Relaxed surfaces of OMgCl (P-3m1)

Miller indices refer to the conventional cell with roughly a = 3.4 Å, c = 9.3 Å. A slab's termination, or an adsorbate's site, needn't be the most stable one. Unless it was free, the lattice is the bulk crystal's, which may come from another functional.

A (0001) slab (4 Cl, 4 Mg and 4 O atoms), relaxed in r2SCAN+rVV10:
12
Lattice="3.373 0 0 -1.6865 2.9211 0 0 0 30.0334" pbc="T T F"
Cl 0 1.947 7.16
Mg 1.686 0.974 8.63
O 0 0 9.551
O 0 0 11.052
Mg 0 1.947 11.973
Cl 1.686 0.974 13.443
Cl 0 1.947 16.59
Mg 1.686 0.974 18.061
O 0 0 18.981
O 0 0 20.482
Mg 0 1.947 21.403
Cl 1.686 0.974 22.873
